Relaxed structures: Fm-3m NaCl(110) on Pnma CaZrO3(100)

2 cells of NaCl(110) on 1 of CaZrO3(100), with [001] along [001]; the film is strained by +1.9% and +0.4% in the plane and −0.9% along its normal. The learned potential PET-MAD placed the film on the substrate, for up to three pairs of terminations. DFT then relaxed up to 6 Å on each side of the interface, with the rest of the substrate held and the rest of the film rigid, and the same atoms of each slab alone.

The interface (14 Ca, 20 Cl, 20 Na, 42 O and 14 Zr atoms), relaxed in r2SCAN+rVV10:
110
Lattice="5.572 0 0 0 7.9986 0 0 0 51.84" pbc="T T F"
O 3.696 0.136 6.721
O 3.696 3.867 6.715
O 0.54 2.001 7.211
Ca 2.909 6.001 7.395
Zr 5.404 0.099 7.633
Zr 5.404 3.903 7.63
Ca 2.717 2.005 7.672
O 5.246 6 7.674
O 1.7 4.42 8.697
O 1.697 7.573 8.701
O 4.57 0.414 9.397
O 4.569 3.583 9.393
Ca 0.105 6 10.12
O 2.192 2 10.161
Zr 2.747 0.003 10.415
Zr 2.748 3.997 10.415
O 3.389 5.998 10.61
Ca 5.497 2.001 10.805
O 1.116 4.466 11.605
O 1.117 7.531 11.607
O 3.882 0.454 12.171
O 3.882 3.545 12.171
Ca 2.711 5.999 13.02
O 0.597 2 13.083
Zr 0 0 13.322
Zr 0 3.999 13.322
Ca 2.861 2 13.624
O 4.975 5.999 13.561
O 1.69 4.454 14.473
O 1.69 7.544 14.473
O 4.475 0.454 15.054
O 4.475 3.545 15.054
Ca 0.075 5.999 15.903
O 2.189 2 15.966
Zr 2.786 0 16.205
Zr 2.786 3.999 16.205
O 3.383 5.999 16.443
Ca 5.497 2 16.506
O 1.096 4.454 17.355
O 1.096 7.544 17.355
O 3.882 0.454 17.937
O 3.882 3.545 17.937
O 0.597 2 18.849
Ca 2.711 5.999 18.785
Zr 0 0 19.087
Zr 0 3.999 19.087
O 4.975 5.999 19.326
Ca 2.861 2 19.389
O 1.69 4.454 20.238
O 1.69 7.544 20.238
O 4.459 0.471 20.808
O 4.459 3.528 20.808
Ca 0.074 5.999 21.637
O 2.177 2 21.802
Zr 2.81 0 21.974
Zr 2.81 4 21.974
O 3.374 5.999 22.207
Ca 5.463 2.001 22.305
O 1.04 4.428 23.06
O 1.041 7.569 23.061
O 3.891 0.429 23.696
O 3.892 3.569 23.695
Ca 2.814 6.001 24.594
O 0.394 2 24.686
Zr 0.125 4.081 24.82
Zr 0.125 7.917 24.82
Ca 2.709 2 24.956
O 5.01 5.999 25.056
O 1.878 4.173 25.711
O 1.877 7.827 25.712
Cl 4.686 0.14 27.555
Cl 4.686 3.861 27.555
Na 1.92 4.052 27.858
Na 1.92 7.95 27.859
Na 4.708 6 29.421
Cl 1.934 2.002 29.649
Na 4.723 2.001 29.553
Cl 1.921 6.001 29.679
Cl 4.713 4.013 31.519
Cl 4.713 7.988 31.519
Na 1.927 0.007 31.583
Na 1.927 3.996 31.583
Cl 1.927 2.002 33.499
Na 4.713 2.002 33.499
Cl 1.927 6.001 33.499
Na 4.713 6.001 33.499
Na 1.927 0.002 35.444
Cl 4.713 0.002 35.444
Na 1.927 4.001 35.444
Cl 4.713 4.001 35.444
Cl 1.927 2.002 37.389
Na 4.713 2.002 37.389
Cl 1.927 6.001 37.389
Na 4.713 6.001 37.389
Na 1.927 0.002 39.333
Cl 4.713 0.002 39.333
Na 1.927 4.001 39.333
Cl 4.713 4.001 39.333
Na 4.711 2.002 41.246
Na 4.711 6.001 41.246
Cl 1.927 2.001 41.292
Cl 1.927 6 41.292
Cl 4.715 0.003 43.202
Cl 4.715 4.002 43.202
Na 1.932 0.005 43.297
Na 1.932 4.004 43.297
Na 4.714 2 44.983
Na 4.714 5.999 44.983
Cl 1.93 2.002 45.184
Cl 1.93 6.001 45.184

The strained slab of Fm-3m NaCl(110) alone (20 Cl and 20 Na atoms), relaxed in r2SCAN+rVV10:
40
Lattice="5.572 0 0 0 7.9986 0 0 0 30.72" pbc="T T F"
Cl 4.705 3.996 6.589
Cl 4.713 7.998 6.588
Na 1.926 0.003 6.784
Na 1.911 4 6.785
Na 4.709 1.999 8.476
Na 4.711 5.999 8.469
Cl 1.921 2.002 8.573
Cl 1.923 6.003 8.575
Na 1.922 0.005 10.536
Cl 4.708 0.004 10.492
Na 1.926 4.001 10.534
Cl 4.71 4.001 10.492
Cl 1.924 2.003 12.448
Na 4.709 2.003 12.448
Cl 1.924 6.002 12.448
Na 4.709 6.002 12.448
Na 1.924 0.004 14.392
Cl 4.709 0.004 14.392
Na 1.924 4.003 14.392
Cl 4.709 4.003 14.392
Cl 1.924 2.003 16.337
Na 4.709 2.003 16.337
Cl 1.924 6.002 16.337
Na 4.709 6.002 16.337
Na 1.924 0.004 18.281
Cl 4.709 0.004 18.281
Na 1.924 4.003 18.281
Cl 4.709 4.003 18.281
Cl 1.924 2.003 20.241
Na 4.707 2.003 20.194
Cl 1.924 6.002 20.241
Na 4.707 6.003 20.194
Na 1.929 0.006 22.245
Cl 4.712 0.004 22.15
Na 1.929 4.006 22.245
Cl 4.712 4.003 22.15
Na 4.71 2.002 23.932
Na 4.71 6.001 23.932
Cl 1.927 2.003 24.132
Cl 1.927 6.003 24.132
